Relaxed surfaces of Tc3P (I-4)

Miller indices refer to the conventional cell with roughly a = 9.6 Å, c = 4.7 Å. A slab's termination, or an adsorbate's site, needn't be the most stable one. Unless it was free, the lattice is the bulk crystal's, which may come from another functional.

A (001) slab (16 P and 48 Tc atoms), relaxed in r2SCAN:
64
Lattice="9.5497 0 0 0 9.5497 0 0 0 24.0022" pbc="T T F"
Tc 1.961 1.576 7.503
Tc 7.589 7.973 7.503
Tc 8.691 0.844 7.647
Tc 0.859 8.706 7.647
P 4.362 1.849 8.266
P 5.188 7.701 8.266
P 7.67 4.265 8.458
P 1.879 5.285 8.458
Tc 6.17 0.322 8.649
Tc 0.455 3.325 8.569
Tc 9.094 6.225 8.569
Tc 3.38 9.228 8.649
Tc 2.902 3.223 9.525
Tc 6.647 6.327 9.525
Tc 0.998 0.819 9.588
Tc 8.552 8.731 9.588
Tc 7.879 2.139 9.703
Tc 5.661 3.684 9.746
Tc 3.889 5.865 9.746
Tc 1.67 7.41 9.703
Tc 4.528 1.441 10.764
P 0.296 2.804 10.832
P 9.253 6.746 10.832
Tc 5.022 8.108 10.764
P 6.738 0.334 10.893
Tc 8.135 4.583 10.875
Tc 1.415 4.966 10.875
P 2.811 9.216 10.893
Tc 3.774 3.961 11.82
Tc 5.776 5.588 11.82
Tc 2.102 1.731 11.946
Tc 7.448 7.818 11.946
Tc 6.506 2.673 12.056
Tc 3.043 6.877 12.056
Tc 8.736 1.001 12.182
Tc 0.814 8.549 12.182
P 4.441 1.964 13.109
Tc 0.191 3.36 13.127
Tc 9.358 6.19 13.127
P 5.109 7.586 13.109
Tc 6.216 0.247 13.238
P 7.579 4.479 13.17
P 1.971 5.071 13.17
Tc 3.334 9.302 13.238
Tc 1.09 0.886 14.257
Tc 2.635 3.104 14.299
Tc 6.914 6.445 14.299
Tc 8.459 8.664 14.257
Tc 5.594 3.777 14.414
Tc 3.956 5.773 14.414
Tc 7.998 1.873 14.477
Tc 1.552 7.677 14.477
Tc 4.453 1.395 15.354
Tc 8.1 4.32 15.433
Tc 1.45 5.23 15.433
Tc 5.096 8.155 15.354
P 0.51 2.895 15.544
P 9.04 6.654 15.544
P 6.624 0.413 15.736
P 2.926 9.137 15.736
Tc 3.931 3.916 16.355
Tc 5.619 5.634 16.355
Tc 6.351 2.814 16.499
Tc 3.199 6.736 16.499

A (001) slab with N added as an adsorbate (1 N, 16 P and 48 Tc atoms), relaxed in r2SCAN with the first 32 atoms held:
65
Lattice="9.5497 0 0 0 9.5497 0 0 0 24.0022" pbc="T T F"
Tc 1.961 1.576 6.253
Tc 7.589 7.973 6.253
Tc 8.691 0.844 6.397
Tc 0.859 8.706 6.397
P 4.362 1.849 7.016
P 5.188 7.701 7.016
P 7.67 4.265 7.208
P 1.879 5.285 7.208
Tc 0.455 3.325 7.319
Tc 9.094 6.225 7.319
Tc 6.17 0.322 7.399
Tc 3.38 9.228 7.399
Tc 0.998 0.819 8.338
Tc 2.902 3.223 8.275
Tc 6.647 6.327 8.275
Tc 8.552 8.731 8.338
Tc 7.879 2.139 8.453
Tc 5.661 3.684 8.496
Tc 3.889 5.865 8.496
Tc 1.67 7.41 8.453
Tc 4.528 1.441 9.514
Tc 5.022 8.108 9.514
P 6.738 0.334 9.643
P 0.296 2.804 9.582
Tc 8.135 4.583 9.625
Tc 1.415 4.966 9.625
P 9.253 6.746 9.582
P 2.811 9.216 9.643
Tc 3.774 3.961 10.57
Tc 5.776 5.588 10.57
Tc 2.102 1.731 10.696
Tc 7.448 7.818 10.696
Tc 6.51 2.657 10.79
Tc 3.035 6.877 10.818
Tc 8.737 1.002 10.908
Tc 0.811 8.542 10.924
P 4.446 1.982 11.86
Tc 0.207 3.364 11.876
P 7.577 4.465 11.909
P 1.975 5.05 11.926
Tc 9.348 6.187 11.891
P 5.095 7.592 11.862
Tc 6.208 0.247 11.981
Tc 3.336 9.305 11.987
Tc 1.068 0.858 12.99
Tc 6.867 6.445 13.03
Tc 8.454 8.679 13.007
Tc 2.638 3.089 13.082
Tc 5.586 3.807 13.116
Tc 7.981 1.894 13.197
Tc 3.919 5.82 13.197
Tc 1.542 7.659 13.23
Tc 4.491 1.418 14.099
Tc 5.08 8.177 14.118
Tc 8.101 4.338 14.17
P 0.485 2.862 14.267
Tc 1.428 5.217 14.27
P 9.002 6.67 14.288
P 6.673 0.376 14.461
P 2.889 9.238 14.458
Tc 5.666 5.619 15.084
Tc 6.32 2.821 15.195
Tc 3.828 4.056 15.184
Tc 3.133 6.913 15.275
N 2.532 5.163 15.977

A (001) slab with N added as an adsorbate (1 N, 16 P and 48 Tc atoms), relaxed in r2SCAN with the first 32 atoms held:
65
Lattice="9.5497 0 0 0 9.5497 0 0 0 24.0022" pbc="T T F"
Tc 1.961 1.576 6.253
Tc 7.589 7.973 6.253
Tc 8.691 0.844 6.397
Tc 0.859 8.706 6.397
P 4.362 1.849 7.016
P 5.188 7.701 7.016
P 7.67 4.265 7.208
P 1.879 5.285 7.208
Tc 0.455 3.325 7.319
Tc 9.094 6.225 7.319
Tc 6.17 0.322 7.399
Tc 3.38 9.228 7.399
Tc 0.998 0.819 8.338
Tc 2.902 3.223 8.275
Tc 6.647 6.327 8.275
Tc 8.552 8.731 8.338
Tc 7.879 2.139 8.453
Tc 5.661 3.684 8.496
Tc 3.889 5.865 8.496
Tc 1.67 7.41 8.453
Tc 4.528 1.441 9.514
Tc 5.022 8.108 9.514
P 6.738 0.334 9.643
P 0.296 2.804 9.582
Tc 8.135 4.583 9.625
Tc 1.415 4.966 9.625
P 9.253 6.746 9.582
P 2.811 9.216 9.643
Tc 3.774 3.961 10.57
Tc 5.776 5.588 10.57
Tc 2.102 1.731 10.696
Tc 7.448 7.818 10.696
Tc 6.502 2.698 10.817
Tc 3.023 6.9 10.822
Tc 8.728 1.011 10.939
Tc 0.81 8.551 10.916
P 5.108 7.597 11.837
P 4.49 2.009 11.892
Tc 0.196 3.351 11.891
P 7.575 4.469 11.942
P 1.998 5.009 11.924
Tc 9.377 6.209 11.884
Tc 6.217 0.254 11.957
Tc 3.331 9.356 12.023
Tc 1.027 0.882 12.982
Tc 6.903 6.423 13.028
Tc 8.461 8.642 13.007
Tc 2.667 2.991 13.053
Tc 7.899 1.91 13.192
Tc 3.964 5.826 13.173
Tc 5.579 3.821 13.276
Tc 1.548 7.703 13.261
Tc 5.111 8.167 14.082
Tc 4.74 1.417 14.15
Tc 8.089 4.316 14.216
Tc 1.465 5.153 14.166
P 0.476 2.872 14.295
P 9.055 6.635 14.281
P 2.956 9.314 14.448
P 6.814 0.241 14.467
Tc 3.74 4.098 15.132
Tc 5.63 5.681 15.151
Tc 3.143 6.918 15.189
Tc 6.28 2.945 15.507
N 5.265 4.162 16.434

A (001) slab with O added as an adsorbate (1 O, 16 P and 48 Tc atoms), relaxed in r2SCAN with the first 32 atoms held:
65
Lattice="9.5497 0 0 0 9.5497 0 0 0 24.0022" pbc="T T F"
Tc 1.961 1.576 6.253
Tc 7.589 7.973 6.253
Tc 8.691 0.844 6.397
Tc 0.859 8.706 6.397
P 4.362 1.849 7.016
P 5.188 7.701 7.016
P 7.67 4.265 7.208
P 1.879 5.285 7.208
Tc 0.455 3.325 7.319
Tc 9.094 6.225 7.319
Tc 6.17 0.322 7.399
Tc 3.38 9.228 7.399
Tc 0.998 0.819 8.338
Tc 2.902 3.223 8.275
Tc 6.647 6.327 8.275
Tc 8.552 8.731 8.338
Tc 7.879 2.139 8.453
Tc 5.661 3.684 8.496
Tc 3.889 5.865 8.496
Tc 1.67 7.41 8.453
Tc 4.528 1.441 9.514
Tc 5.022 8.108 9.514
P 6.738 0.334 9.643
P 0.296 2.804 9.582
Tc 8.135 4.583 9.625
Tc 1.415 4.966 9.625
P 9.253 6.746 9.582
P 2.811 9.216 9.643
Tc 3.774 3.961 10.57
Tc 5.776 5.588 10.57
Tc 2.102 1.731 10.696
Tc 7.448 7.818 10.696
Tc 6.5 2.671 10.798
Tc 3.04 6.879 10.809
Tc 8.733 1.003 10.92
Tc 0.813 8.549 10.929
P 4.436 1.967 11.866
Tc 0.204 3.365 11.876
P 7.581 4.462 11.909
P 1.967 5.083 11.943
Tc 9.352 6.176 11.887
P 5.102 7.592 11.863
Tc 6.213 0.252 11.987
Tc 3.342 9.304 11.988
Tc 1.078 0.871 12.99
Tc 2.644 3.118 13.047
Tc 6.886 6.436 13.036
Tc 8.45 8.673 13.011
Tc 5.583 3.795 13.137
Tc 7.997 1.883 13.204
Tc 3.949 5.799 13.177
Tc 1.55 7.676 13.218
Tc 4.452 1.404 14.114
Tc 5.121 8.154 14.123
Tc 8.103 4.316 14.174
P 0.504 2.879 14.266
Tc 1.423 5.279 14.26
P 9.012 6.668 14.283
P 6.619 0.447 14.49
P 2.924 9.17 14.485
Tc 5.669 5.646 15.078
Tc 6.359 2.838 15.241
Tc 3.945 3.877 15.15
Tc 3.161 6.86 15.243
O 2.565 5.019 15.973

A (001) slab with O added as an adsorbate (1 O, 16 P and 48 Tc atoms), relaxed in r2SCAN with the first 32 atoms held:
65
Lattice="9.5497 0 0 0 9.5497 0 0 0 24.0022" pbc="T T F"
Tc 1.961 1.576 6.253
Tc 7.589 7.973 6.253
Tc 8.691 0.844 6.397
Tc 0.859 8.706 6.397
P 4.362 1.849 7.016
P 5.188 7.701 7.016
P 7.67 4.265 7.208
P 1.879 5.285 7.208
Tc 0.455 3.325 7.319
Tc 9.094 6.225 7.319
Tc 6.17 0.322 7.399
Tc 3.38 9.228 7.399
Tc 0.998 0.819 8.338
Tc 2.902 3.223 8.275
Tc 6.647 6.327 8.275
Tc 8.552 8.731 8.338
Tc 7.879 2.139 8.453
Tc 5.661 3.684 8.496
Tc 3.889 5.865 8.496
Tc 1.67 7.41 8.453
Tc 4.528 1.441 9.514
Tc 5.022 8.108 9.514
P 6.738 0.334 9.643
P 0.296 2.804 9.582
Tc 8.135 4.583 9.625
Tc 1.415 4.966 9.625
P 9.253 6.746 9.582
P 2.811 9.216 9.643
Tc 3.774 3.961 10.57
Tc 5.776 5.588 10.57
Tc 2.102 1.731 10.696
Tc 7.448 7.818 10.696
Tc 6.507 2.667 10.818
Tc 3.041 6.871 10.802
Tc 8.74 1.012 10.928
Tc 0.808 8.55 10.934
P 4.43 1.946 11.848
Tc 0.19 3.351 11.89
P 7.556 4.494 11.926
P 1.973 5.091 11.917
Tc 9.343 6.184 11.873
P 5.094 7.559 11.865
Tc 6.211 0.228 11.999
Tc 3.33 9.288 11.978
Tc 1.119 0.894 13.025
Tc 2.645 3.13 13.032
Tc 8.497 8.684 12.973
Tc 6.91 6.503 13.055
Tc 7.991 1.878 13.249
Tc 5.545 3.749 13.169
Tc 3.962 5.765 13.202
Tc 1.579 7.639 13.199
Tc 4.382 1.383 14.096
Tc 1.403 5.219 14.148
Tc 5.005 8.12 14.119
Tc 8.044 4.383 14.19
P 0.484 2.899 14.293
P 9.037 6.684 14.285
P 6.579 0.367 14.461
P 2.842 9.135 14.494
Tc 3.902 3.881 15.145
Tc 5.714 5.48 15.146
Tc 6.358 2.706 15.221
Tc 3.33 6.698 15.372
O 4.147 5.405 16.556

A (001) slab with O added as an adsorbate (1 O, 16 P and 48 Tc atoms), relaxed in r2SCAN with the first 32 atoms held:
65
Lattice="9.5497 0 0 0 9.5497 0 0 0 24.0022" pbc="T T F"
Tc 1.961 1.576 6.253
Tc 7.589 7.973 6.253
Tc 8.691 0.844 6.397
Tc 0.859 8.706 6.397
P 4.362 1.849 7.016
P 5.188 7.701 7.016
P 7.67 4.265 7.208
P 1.879 5.285 7.208
Tc 0.455 3.325 7.319
Tc 9.094 6.225 7.319
Tc 6.17 0.322 7.399
Tc 3.38 9.228 7.399
Tc 0.998 0.819 8.338
Tc 2.902 3.223 8.275
Tc 6.647 6.327 8.275
Tc 8.552 8.731 8.338
Tc 7.879 2.139 8.453
Tc 5.661 3.684 8.496
Tc 3.889 5.865 8.496
Tc 1.67 7.41 8.453
Tc 4.528 1.441 9.514
Tc 5.022 8.108 9.514
P 6.738 0.334 9.643
P 0.296 2.804 9.582
Tc 8.135 4.583 9.625
Tc 1.415 4.966 9.625
P 9.253 6.746 9.582
P 2.811 9.216 9.643
Tc 3.774 3.961 10.57
Tc 5.776 5.588 10.57
Tc 2.102 1.731 10.696
Tc 7.448 7.818 10.696
Tc 6.505 2.674 10.801
Tc 3.031 6.922 10.77
Tc 8.735 1.006 10.927
Tc 0.809 8.556 10.937
P 4.429 1.969 11.864
Tc 0.204 3.348 11.888
P 7.592 4.452 11.933
P 1.984 5.084 11.905
Tc 9.359 6.182 11.87
P 5.122 7.604 11.859
Tc 6.2 0.258 12.007
Tc 3.339 9.315 12.018
Tc 1.095 0.875 13.013
Tc 2.632 3.102 13.045
Tc 6.915 6.41 13.044
Tc 8.47 8.654 12.992
Tc 5.578 3.763 13.149
Tc 4 5.81 13.067
Tc 7.991 1.888 13.237
Tc 1.556 7.661 13.221
Tc 4.415 1.351 14.146
Tc 5.121 8.119 14.119
Tc 8.1 4.316 14.217
Tc 1.476 5.204 14.166
P 0.509 2.883 14.299
P 9.05 6.652 14.276
P 6.664 0.358 14.447
P 2.949 9.051 14.501
Tc 5.589 5.577 15.087
Tc 6.332 2.774 15.236
Tc 3.914 3.815 15.193
Tc 3.225 6.65 15.229
O 4.441 2.214 16.083
